Relaxed crystal structures

KBiO2 (C2/c), relaxed in r2SCAN:
{"group": "C2/c", "cell": {"a": 7.855, "b": 7.963, "c": 6.602, "beta": 132.21}, "sites": [["K", "4e", 0, 0.1195, 0.25], ["Bi", "4e", 0, 0.6449, 0.25], ["O", "8f", 0.2167, 0.1854, 0.7768]]}
